Relaxed structures: Pbam Bi2Al4O9(010) on I-42d CuAlS2(101)

2 cells of Bi2Al4O9(010) on 3 of CuAlS2(101), with [10-1] along [1-3-1]; the film is strained by +3.1% and +2.9% in the plane and −2.2% along its normal. The learned potential PET-MAD placed the film on the substrate, for up to three pairs of terminations. DFT then relaxed up to 6 Å on each side of the interface, with the rest of the substrate held and the rest of the film rigid, and the same atoms of each slab alone.

The interface (64 Al, 20 Bi, 24 Cu, 90 O and 48 S atoms), relaxed in r2SCAN+rVV10:
246
Lattice="7.9158 5.8518 0 -7.9158 5.8518 0 0 0 53.76" pbc="T T F"
S -1.652 3.98 6.758
S 3.625 3.98 6.758
S 0.986 9.832 6.758
Cu -0.097 2.683 7.367
Cu -2.736 8.535 7.367
Cu 2.542 8.535 7.367
Cu -5.603 5.254 7.996
Cu -0.326 5.254 7.996
Cu 4.951 5.254 7.996
S 1.429 1.525 8.297
S -1.209 7.377 8.297
S 4.068 7.377 8.297
Al -2.554 3.387 8.7
Al 2.724 3.387 8.7
Al 0.085 9.239 8.7
S -3.888 5.112 9.414
S 1.389 5.112 9.414
S 6.666 5.112 9.414
Al -0.009 1.062 9.995
Al -2.648 6.914 9.995
Al 2.629 6.914 9.995
S -1.331 2.801 10.553
S -3.969 8.653 10.553
S 1.308 8.653 10.553
Cu -5.279 4.571 11.157
Cu -0.001 4.571 11.157
Cu 5.276 4.571 11.157
S -6.631 6.326 11.752
S -1.354 6.326 11.752
S 3.923 6.326 11.752
Cu -2.639 2.234 12.34
Cu 2.639 2.234 12.34
Cu 0 8.086 12.34
S -3.958 4.01 12.96
S 1.319 4.01 12.96
S -1.319 9.862 12.96
Al -2.639 5.755 13.518
Al 2.639 5.755 13.518
Al 0 11.607 13.518
S -1.285 1.663 14.107
S -3.923 7.515 14.107
S 1.354 7.515 14.107
Al 0 3.424 14.696
Al -2.639 9.276 14.696
Al 2.639 9.276 14.696
S -6.597 5.169 15.253
S -1.319 5.169 15.253
S 3.958 5.169 15.253
Cu -5.277 6.945 15.873
Cu 0 6.945 15.873
Cu 5.277 6.945 15.873
S 1.285 2.853 16.462
S -1.354 8.705 16.462
S 3.923 8.705 16.462
Cu -2.639 4.614 17.051
Cu 2.639 4.614 17.051
Cu 0 10.466 17.051
S -3.958 6.39 17.671
S 1.319 6.39 17.671
S 6.597 6.39 17.671
Al 0 2.283 18.228
Al -2.639 8.134 18.228
Al 2.639 8.134 18.228
S -1.285 4.043 18.817
S 3.993 4.043 18.817
S 1.354 9.895 18.817
Al -5.262 5.782 19.418
Al 0.013 5.791 19.411
Al 5.255 5.842 19.37
S -1.287 7.555 19.944
S 1.354 1.707 19.967
S 3.935 7.567 19.984
Cu -2.554 3.424 20.655
Cu 2.674 3.468 20.67
Cu 0.083 9.286 20.679
S 6.704 5.342 20.995
S -4.041 5.124 21.197
S 1.292 5.224 21.183
Cu -2.647 6.854 21.627
Cu 2.495 7.105 21.756
Cu 0.14 1.252 21.894
S -3.716 8.782 22.293
S -1.287 2.95 22.538
S 1.115 8.67 22.64
Al 5.361 4.865 22.69
Al -5.401 4.562 22.948
Al 0.083 4.698 23.047
Al 2.311 2.598 23.386
S -1.33 6.39 23.437
S 4.036 6.512 23.37
S -6.428 6.449 23.674
Al -2.639 2.326 24.288
S -1.025 10.435 24.27
Al -0.611 8.265 24.488
S 1.48 4.136 24.671
S -4.257 3.844 24.752
Bi -2.825 5.906 25.847
O -2.086 1.724 25.884
Bi 5.071 5.468 26.089
O -1.263 7.913 26.083
O -1.584 4.438 26.501
Al -1.974 2.925 27.303
O -1.436 10.517 27.42
Al -1.767 8.805 27.561
O -3.61 8.764 27.808
O -3.686 2.922 27.886
O -3.607 5.878 27.927
O 4.217 5.927 28.03
O -0.877 2.588 28.629
Al -4.559 4.335 28.727
Al -4.556 7.332 28.699
Al 3.333 4.333 28.753
Al 3.298 7.357 28.771
O -0.914 8.178 28.93
O 2.154 2.884 29.07
O -5.681 5.824 29.059
O 2.179 5.799 29.134
O 2.109 8.752 29.105
Al 0.462 2.821 29.746
Bi -1.897 5.902 29.812
Bi 5.983 5.905 29.79
Al 0.495 8.626 29.875
O 4.391 4.323 30.23
O -3.553 7.305 30.235
O -3.564 4.359 30.255
O 4.315 7.314 30.285
O 0.347 4.272 30.844
O 0.344 10.141 30.848
O 0.378 1.412 30.877
O 0.462 7.235 30.984
Bi -6.029 5.769 31.191
Al -3.36 2.912 31.305
Bi 1.921 5.709 31.261
Al -3.346 8.741 31.304
O -1.691 2.871 31.867
O -1.684 8.71 31.873
O -1.688 5.811 31.951
O 6.222 5.789 31.969
Al -0.626 1.47 32.55
O 3.343 2.866 32.546
Al -0.607 4.252 32.545
Al -0.626 7.322 32.55
O 3.343 8.717 32.546
Al -0.607 10.104 32.545
O -7.449 5.791 33.102
O 0.467 5.791 33.102
O 0.461 2.855 33.242
O 0.461 8.707 33.242
Al 2.143 2.86 33.823
Bi -3.174 5.766 33.815
Bi 4.742 5.766 33.815
Al 2.143 8.712 33.823
O -1.651 1.405 34.184
O -1.62 4.322 34.198
O -1.651 7.257 34.184
O -1.62 10.174 34.198
O -5.583 4.32 34.865
O 2.332 4.32 34.865
O -5.603 7.261 34.874
O 2.313 7.261 34.874
Al -1.814 2.857 35.233
Bi -7.13 5.775 35.24
Bi 0.786 5.775 35.24
Al -1.814 8.709 35.233
O -3.498 2.854 35.806
O -3.498 8.706 35.806
O -3.491 5.787 35.953
O 4.425 5.787 35.953
O -0.611 2.856 36.507
Al -4.564 4.247 36.511
Al 3.352 4.247 36.511
Al -4.577 7.319 36.507
Al 3.339 7.319 36.507
O -0.611 8.707 36.507
O -5.649 5.777 37.066
O 2.266 5.777 37.066
O 2.268 2.859 37.205
O 2.268 8.711 37.205
Al 0.586 2.859 37.786
Bi -2.014 5.799 37.776
Bi 5.902 5.799 37.776
Al 0.586 8.71 37.786
O -3.539 4.313 38.144
O 4.377 4.313 38.144
O -3.564 7.248 38.161
O 4.352 7.248 38.161
O 0.395 1.397 38.827
O 0.42 4.309 38.838
O 0.395 7.249 38.827
O 0.42 10.161 38.838
Al -3.373 2.862 39.196
Bi -5.972 5.801 39.204
Bi 1.944 5.801 39.204
Al -3.372 8.713 39.196
O -1.69 2.865 39.774
O -1.69 8.717 39.774
O -1.698 5.782 39.916
O 6.218 5.782 39.916
Al -0.626 1.47 40.475
O 3.343 2.866 40.471
Al -0.607 4.252 40.47
Al -0.626 7.322 40.475
O 3.343 8.717 40.471
Al -0.607 10.104 40.47
O -7.449 5.791 41.027
O 0.467 5.791 41.027
O 0.467 2.865 41.147
O 0.467 8.717 41.147
Al 2.131 2.824 41.735
Al 2.131 8.676 41.735
Bi -3.159 5.843 41.757
Bi 4.757 5.843 41.757
O -1.58 1.434 42.148
O -1.651 4.349 42.06
O -1.58 7.286 42.148
O -1.651 10.201 42.06
O -5.557 4.28 42.791
O 2.359 4.28 42.791
O -5.577 7.233 42.794
O 2.339 7.233 42.794
Al -1.689 2.933 43.157
Bi -7.257 5.643 43.192
Bi 0.659 5.643 43.192
Al -1.689 8.785 43.157
O -3.312 2.841 43.925
O -3.437 5.764 43.885
O 4.479 5.764 43.885
O -3.312 8.693 43.925
O -0.235 3.313 44.053
O -0.235 9.165 44.053
Al -4.511 4.244 44.31
Al 3.404 4.244 44.31
Al -4.541 7.251 44.293
Al 3.375 7.251 44.293
O 2.496 2.812 45.16
O -5.353 5.705 45.212
O 2.563 5.705 45.212
O 2.496 8.664 45.16
Al 0.694 2.876 45.474
Al 0.694 8.728 45.474
O 0.199 1.241 45.874
O 0.199 7.093 45.874
O 0.481 4.094 46.704
O 0.481 9.946 46.704
Bi -6.532 5.867 46.991
Bi 1.384 5.866 46.991

The strained slab of Pbam Bi2Al4O9(010) alone (40 Al, 20 Bi and 90 O atoms), relaxed in r2SCAN+rVV10:
150
Lattice="7.9158 5.8518 0 -7.9158 5.8518 0 0 0 34.56" pbc="T T F"
Bi -2.628 5.71 6.793
Bi 5.288 5.71 6.793
O -1.686 1.605 7.102
O -1.686 7.456 7.102
O -1.425 4.474 7.875
O -1.425 10.326 7.875
Al -1.919 2.845 8.308
Al -1.919 8.697 8.308
O -3.722 2.903 8.619
O -3.772 5.86 8.59
O 4.144 5.86 8.589
O -3.722 8.756 8.619
Al -4.6 4.311 9.491
Al 3.315 4.311 9.492
Al -4.631 7.325 9.476
Al 3.285 7.325 9.476
O -0.993 2.426 9.738
O -0.993 8.278 9.738
O 2.086 2.873 9.862
O -5.709 5.799 9.893
O 2.206 5.799 9.894
O 2.085 8.725 9.862
Al 0.463 2.785 10.636
Bi -1.893 5.926 10.579
Bi 6.022 5.926 10.579
Al 0.463 8.638 10.636
O -3.561 4.335 10.992
O 4.355 4.335 10.992
O -3.586 7.291 10.995
O 4.33 7.292 10.995
O 0.36 4.281 11.647
O 0.36 10.133 11.647
O 0.437 1.372 11.733
O 0.437 7.224 11.733
Bi -5.983 5.724 12.022
Bi 1.933 5.725 12.022
Al -3.355 2.893 12.054
Al -3.355 8.744 12.054
O -1.693 2.855 12.65
O -1.688 5.801 12.719
O 6.228 5.801 12.719
O -1.693 8.707 12.65
Al -0.62 1.46 13.325
O 3.349 2.855 13.322
Al -0.601 4.241 13.321
Al -0.62 7.311 13.325
O 3.349 8.707 13.322
Al -0.601 10.093 13.321
O -7.443 5.78 13.877
O 0.473 5.78 13.877
O 0.467 2.845 14.017
O 0.467 8.696 14.017
Al 2.149 2.849 14.598
Bi -3.168 5.756 14.591
Bi 4.748 5.756 14.591
Al 2.149 8.701 14.598
O -1.645 1.395 14.959
O -1.614 4.312 14.973
O -1.645 7.246 14.959
O -1.614 10.163 14.973
O -5.578 4.31 15.64
O 2.338 4.31 15.64
O -5.597 7.251 15.65
O 2.319 7.251 15.65
Al -1.808 2.847 16.009
Bi -7.124 5.765 16.016
Bi 0.792 5.765 16.016
Al -1.808 8.698 16.009
O -3.493 2.844 16.582
O -3.492 8.696 16.582
O -3.485 5.776 16.729
O 4.431 5.776 16.729
O -0.605 2.845 17.282
Al -4.558 4.237 17.286
Al 3.358 4.237 17.286
Al -4.571 7.309 17.282
Al 3.345 7.309 17.282
O -0.605 8.697 17.282
O -5.644 5.767 17.841
O 2.272 5.767 17.841
O 2.274 2.849 17.981
O 2.274 8.701 17.981
Al 0.592 2.848 18.561
Bi -2.008 5.789 18.551
Bi 5.908 5.789 18.551
Al 0.592 8.7 18.561
O -3.533 4.303 18.92
O 4.382 4.303 18.92
O -3.558 7.237 18.937
O 4.358 7.237 18.937
O 0.401 1.387 19.602
O 0.426 4.298 19.614
O 0.401 7.238 19.602
O 0.426 10.15 19.614
Al -3.367 2.851 19.971
Bi -5.966 5.79 19.979
Bi 1.95 5.79 19.979
Al -3.367 8.703 19.971
O -1.684 2.855 20.55
O -1.684 8.707 20.55
O -1.692 5.772 20.691
O 6.224 5.772 20.691
O 3.349 2.855 21.247
Al -0.601 4.241 21.246
O 3.349 8.707 21.247
Al -0.601 10.093 21.246
Al -0.62 1.46 21.25
Al -0.62 7.311 21.25
O -7.443 5.78 21.802
O 0.473 5.78 21.802
O 0.473 2.855 21.922
O 0.473 8.707 21.922
Al 2.136 2.813 22.511
Bi -3.153 5.832 22.533
Bi 4.763 5.832 22.533
Al 2.137 8.665 22.511
O -1.646 4.339 22.836
O -1.646 10.191 22.836
O -1.574 1.424 22.924
O -1.574 7.276 22.924
O -5.551 4.27 23.567
O 2.365 4.27 23.567
O -5.571 7.223 23.57
O 2.345 7.223 23.57
Al -1.683 2.922 23.933
Al -1.683 8.774 23.933
Bi -7.251 5.632 23.967
Bi 0.665 5.632 23.967
O -3.306 2.831 24.7
O -3.431 5.754 24.66
O 4.484 5.754 24.66
O -3.306 8.682 24.7
O -0.229 3.303 24.828
O -0.229 9.155 24.828
Al -4.505 4.233 25.085
Al 3.41 4.233 25.085
Al -4.535 7.241 25.069
Al 3.381 7.241 25.069
O 2.502 2.801 25.935
O 2.502 8.653 25.935
O -5.347 5.695 25.987
O 2.569 5.695 25.987
Al 0.7 2.865 26.25
Al 0.7 8.717 26.25
O 0.205 1.231 26.65
O 0.205 7.083 26.65
O 0.487 4.084 27.48
O 0.487 9.935 27.48
Bi -6.526 5.856 27.767
Bi 1.39 5.856 27.767

The interface (64 Al, 20 Bi, 24 Cu, 90 O and 48 S atoms), relaxed in r2SCAN+rVV10:
246
Lattice="7.9158 5.8518 0 -7.9158 5.8518 0 0 0 53.76" pbc="T T F"
S 1.328 1.626 6.633
S -1.311 7.478 6.633
S 3.966 7.478 6.633
S -3.97 5.178 7.565
S 1.307 5.178 7.565
S 6.584 5.178 7.565
Al -3.052 3.203 7.791
Al 2.225 3.203 7.791
Al -0.414 9.055 7.791
Al 0.011 0.973 8.271
Al -2.628 6.825 8.271
Al 2.65 6.825 8.271
S -1.227 2.791 8.974
S -3.866 8.643 8.974
S 1.412 8.643 8.974
Cu -5.121 4.574 9.434
Cu 0.156 4.574 9.434
Cu 5.434 4.574 9.434
S -6.626 6.269 10.088
S -1.349 6.269 10.088
S 3.929 6.269 10.088
Cu -2.68 2.208 10.637
Cu 2.597 2.208 10.637
Cu -0.042 8.059 10.637
S -3.945 4.004 11.314
S 1.332 4.004 11.314
S -1.307 9.855 11.314
Al -2.639 5.755 11.862
Al 2.639 5.755 11.862
Al 0 11.607 11.862
S -1.285 1.663 12.45
S -3.923 7.515 12.45
S 1.354 7.515 12.45
Al 0 3.424 13.039
Al -2.639 9.276 13.039
Al 2.639 9.276 13.039
S -6.597 5.169 13.597
S -1.319 5.169 13.597
S 3.958 5.169 13.597
Cu -5.277 6.945 14.217
Cu 0 6.945 14.217
Cu 5.277 6.945 14.217
S 1.285 2.853 14.806
S -1.354 8.705 14.806
S 3.923 8.705 14.806
Cu -2.639 4.614 15.394
Cu 2.639 4.614 15.394
Cu 0 10.466 15.394
S -3.958 6.39 16.014
S 1.319 6.39 16.014
S 6.597 6.39 16.014
Al 0 2.283 16.572
Al -2.639 8.134 16.572
Al 2.639 8.134 16.572
S -1.285 4.043 17.161
S 3.993 4.043 17.161
S 1.354 9.895 17.161
Al -5.277 5.803 17.75
Al 0 5.803 17.75
Al 5.277 5.803 17.75
S 1.319 1.696 18.307
S -1.319 7.548 18.307
S 3.958 7.548 18.307
Cu -2.639 3.472 18.927
Cu 2.639 3.472 18.927
Cu 0 9.324 18.927
S -3.964 5.24 19.497
S 1.292 5.238 19.529
S 6.572 5.235 19.512
Cu 0.035 1.118 20.136
Cu -2.65 7.02 20.13
Cu 2.638 7.001 20.123
S -1.274 2.928 20.655
S 1.324 8.784 20.729
S 3.914 2.923 20.758
Al 0.026 4.642 21.311
Al 5.285 4.625 21.263
Al -5.241 4.658 21.26
S -1.234 6.447 21.846
S 4.04 6.431 21.851
S -6.453 6.457 21.851
Al -2.525 2.318 22.426
Al 2.702 2.369 22.614
Al 0.105 8.16 22.561
S -3.819 4.145 22.979
S -1.317 9.878 22.994
S 1.322 4.144 23.123
Cu 7.631 5.986 23.095
Cu 2.341 6.215 23.25
Cu -2.907 6.304 23.285
Cu 2.593 8.821 23.946
S -1.314 1.772 24.148
S 1.021 7.519 24.494
S -4.219 7.628 24.498
Cu -2.395 8.783 24.72
Cu -0.041 3.545 24.751
Bi 5.642 5.623 26.088
Bi -1.977 5.6 26.158
O -1.345 9.572 26.247
O -0.92 3.823 26.497
O -0.945 0.881 27.191
O -0.871 6.835 27.335
Al -1.348 2.525 27.65
Al -1.405 8.478 27.642
O -3.159 2.543 27.934
O -3.195 5.424 27.92
O 4.709 5.434 28.031
O -3.184 8.411 27.997
Al -4.077 3.98 28.796
Al 3.811 3.983 28.85
Al -4.059 6.997 28.829
Al 3.843 6.993 28.837
O -0.427 8.997 29
O -0.452 2.925 29.086
O 2.628 2.576 29.229
O -5.148 5.511 29.222
O 2.707 5.512 29.227
O 2.626 8.442 29.174
Bi -1.367 5.391 29.927
Bi 6.532 5.414 29.906
Al 0.994 8.548 29.941
Al 1.006 2.654 29.992
O -3.051 4.012 30.328
O -3.003 6.973 30.328
O 4.861 6.986 30.344
O 4.856 4.024 30.363
O 0.909 1.168 31.005
O 0.869 7.047 30.959
O 0.956 4.086 31.067
O 0.978 9.931 31.072
Bi 2.446 5.6 31.35
Al -2.825 2.57 31.399
Bi -5.448 5.572 31.362
Al -2.823 8.42 31.402
O -1.163 2.605 31.992
O -1.159 8.457 31.987
O -1.159 5.516 32.065
O 6.757 5.515 32.065
Al -0.071 1.218 32.661
Al -0.09 4 32.666
Al -0.071 7.07 32.661
O -4.037 8.456 32.662
O 3.878 8.456 32.662
Al -0.09 9.851 32.666
O -6.913 5.531 33.218
O 1.002 5.531 33.218
O 0.997 2.615 33.358
O 0.997 8.466 33.358
Al 2.679 2.61 33.938
Bi -2.639 5.555 33.931
Bi 5.277 5.555 33.931
Al 2.679 8.462 33.938
O -1.085 1.147 34.313
O -1.115 4.065 34.299
O -1.085 6.999 34.313
O -1.115 9.916 34.299
O -5.067 4.06 34.99
O 2.848 4.06 34.99
O -5.048 7.001 34.98
O 2.868 7.001 34.98
Al -1.279 2.613 35.349
Al -1.279 8.464 35.349
Bi -6.595 5.546 35.356
Bi 1.321 5.546 35.356
O -2.963 2.615 35.922
O -2.963 8.467 35.922
O -2.955 5.535 36.069
O 4.961 5.535 36.069
O -0.075 2.614 36.622
Al -4.041 4.002 36.622
Al 3.874 4.002 36.622
Al -4.029 7.074 36.626
Al 3.887 7.074 36.626
O -0.075 8.466 36.622
O -5.114 5.544 37.181
O 2.802 5.544 37.181
O 2.804 2.61 37.321
O 2.804 8.462 37.321
Al 1.122 2.611 37.901
Bi -1.478 5.522 37.891
Bi 6.438 5.522 37.891
Al 1.122 8.463 37.901
O -3.028 4.074 38.277
O 4.888 4.074 38.277
O -3.004 7.008 38.26
O 4.912 7.008 38.26
O 0.93 4.073 38.942
O 0.93 9.925 38.942
O 0.956 1.161 38.954
O 0.956 7.013 38.954
Al -2.837 2.608 39.311
Bi -5.437 5.521 39.319
Bi 2.479 5.521 39.319
Al -2.837 8.46 39.311
O -1.155 2.604 39.89
O -1.155 8.456 39.89
O -1.162 5.539 40.031
O 6.753 5.539 40.031
Al -0.071 1.218 40.586
Al -0.09 4 40.591
Al -0.071 7.07 40.586
O -4.037 8.456 40.587
O 3.878 8.456 40.587
Al -0.09 9.851 40.591
O -6.913 5.531 41.143
O 1.002 5.531 41.143
O 1.002 2.604 41.263
O 1.002 8.456 41.263
Al 2.666 2.646 41.851
Bi -2.624 5.479 41.873
Bi 5.292 5.479 41.873
Al 2.666 8.498 41.851
O -1.116 1.12 42.176
O -1.116 6.972 42.176
O -1.045 4.035 42.264
O -1.045 9.887 42.264
O -5.042 4.088 42.91
O 2.874 4.088 42.91
O -5.022 7.041 42.907
O 2.894 7.041 42.907
Al -1.154 2.537 43.273
Bi -6.722 5.679 43.307
Bi 1.194 5.679 43.307
Al -1.154 8.389 43.273
O -2.776 2.628 44.04
O -2.902 5.557 44
O 5.014 5.557 44
O -2.776 8.48 44.04
O 0.3 2.156 44.168
O 0.3 8.008 44.168
Al -4.005 4.07 44.409
Al 3.91 4.07 44.409
Al -3.976 7.078 44.425
Al 3.94 7.078 44.425
O 3.031 2.658 45.276
O -4.817 5.616 45.328
O 3.099 5.616 45.328
O 3.031 8.51 45.276
Al 1.229 2.594 45.59
Al 1.229 8.446 45.59
O 0.735 4.228 45.99
O 0.735 10.08 45.99
O 1.017 1.375 46.82
O 1.017 7.227 46.82
Bi -5.997 5.455 47.107
Bi 1.919 5.455 47.107
